Relaxed crystal structures

NiAu3Al8 (Pm-3m), relaxed in r2SCAN:
{"group": "Pm-3m", "cell": {"a": 5.923}, "sites": [["Ni", "1a", 0, 0, 0], ["Au", "3c", 0, 0.5, 0.5], ["Al", "8g", 0.2367, 0.2367, 0.2367]]}

CrAu4Al (Pmmm), relaxed in r2SCAN:
{"group": "Pmmm", "cell": {"a": 3.187, "b": 3.612, "c": 8.66}, "sites": [["Cr", "1a", 0, 0, 0], ["Au", "2q", 0, 0, 0.3416], ["Au", "2t", 0.5, 0.5, 0.1627], ["Al", "1h", 0.5, 0.5, 0.5]]}

MnAu6Al2 (C2/m), relaxed in r2SCAN:
{"group": "I2/m", "cell": {"a": 10.167, "b": 3.281, "c": 8.94, "beta": 89.6}, "sites": [["Mn", "2a", 0, 0, 0], ["Al", "4i", 0.3334, 0, -0.0246], ["Au", "4i", 0.0248, 0, 0.3449], ["Au", "4i", 0.317, 0, 0.3618], ["Au", "4i", 0.345, 0, 0.6745]]}

Au2CrAl (I4/mmm), relaxed in r2SCAN:
{"group": "I4/mmm", "cell": {"a": 4.576, "c": 6.188}, "sites": [["Au", "4d", 0, 0.5, 0.25], ["Cr", "2a", 0, 0, 0], ["Al", "2b", 0, 0, 0.5]]}

CuAu3Al2 (Pmn21), relaxed in LDA:
{"group": "Pmn2_1", "cell": {"a": 3.195, "b": 6.635, "c": 8.385}, "sites": [["Al", "2a", 0, 0.8822, 0.2473], ["Al", "2a", 0, 0.3713, 0.278], ["Cu", "2a", 0, 0.8634, 0.6187], ["Au", "2a", 0, 0.3365, 0.9291], ["Au", "2a", 0, 0.8991, 0.9287], ["Au", "2a", 0, 0.391, 0.6032]]}

CuAuAl (I4mm), relaxed in LDA:
{"group": "I4mm", "cell": {"a": 3.185, "c": 8.167}, "sites": [["Al", "2a", 0, 0, 0], ["Au", "2a", 0, 0, 0.3279], ["Cu", "2a", 0, 0, 0.6518]]}

CuAu2Al2 (P-3m1), relaxed in LDA:
{"group": "P-3m1", "cell": {"a": 4.168, "c": 5.22}, "sites": [["Cu", "1a", 0, 0, 0], ["Al", "2d", "1/3", "2/3", 0.1659], ["Au", "2d", "1/3", "2/3", 0.6662]]}

CuAu3Al2 (Pmn21), relaxed in r2SCAN:
{"group": "Pmn2_1", "cell": {"a": 3.225, "b": 6.713, "c": 8.539}, "sites": [["Al", "2a", 0, 0.8827, 0.2473], ["Al", "2a", 0, 0.3716, 0.2799], ["Cu", "2a", 0, 0.8617, 0.6195], ["Au", "2a", 0, 0.3366, 0.9279], ["Au", "2a", 0, 0.8987, 0.9288], ["Au", "2a", 0, 0.3922, 0.6047]]}

Cu2Au4Al3 (Imm2), relaxed in r2SCAN:
{"group": "Imm2", "cell": {"a": 9.642, "b": 3.337, "c": 8.447}, "sites": [["Al", "2a", 0, 0, 0.03], ["Au", "2a", 0, 0, 0.3777], ["Au", "2a", 0, 0, 0.7147], ["Al", "4c", 0.3327, 0, 0.0279], ["Cu", "4c", 0.3318, 0, 0.3737], ["Au", "4c", 0.3218, 0, 0.6863]]}

CuAu3Al2 (Pmc21), relaxed in r2SCAN:
{"group": "Pmc2_1", "cell": {"a": 3.221, "b": 8.559, "c": 6.705}, "sites": [["Al", "2a", 0, 0.9758, 0.127], ["Cu", "2a", 0, 0.3501, 0.1073], ["Au", "2a", 0, 0.6534, 0.1381], ["Al", "2b", 0.5, 0.5101, 0.8723], ["Au", "2b", 0.5, 0.1548, 0.9087], ["Au", "2b", 0.5, 0.8267, 0.8438]]}

CuAu3Al2 (Pmc21), relaxed in r2SCAN:
{"group": "Pmc2_1", "cell": {"a": 4.336, "b": 8.443, "c": 5.114}, "sites": [["Al", "2a", 0, 0.0936, 0.213], ["Au", "2a", 0, 0.4269, 0.1386], ["Cu", "2a", 0, 0.7665, 0.2109], ["Al", "2b", 0.5, 0.4044, 0.8504], ["Au", "2b", 0.5, 0.0845, 0.8971], ["Au", "2b", 0.5, 0.7329, 0.8892]]}

CuAu3Al2 (P4mm), relaxed in r2SCAN:
{"group": "P4mm", "cell": {"a": 3.284, "c": 8.583}, "sites": [["Al", "1a", 0, 0, 0], ["Cu", "1b", 0.5, 0.5, 0.154], ["Au", "1a", 0, 0, 0.3091], ["Al", "1b", 0.5, 0.5, 0.4807], ["Au", "1a", 0, 0, 0.6385], ["Au", "1b", 0.5, 0.5, 0.8493]]}
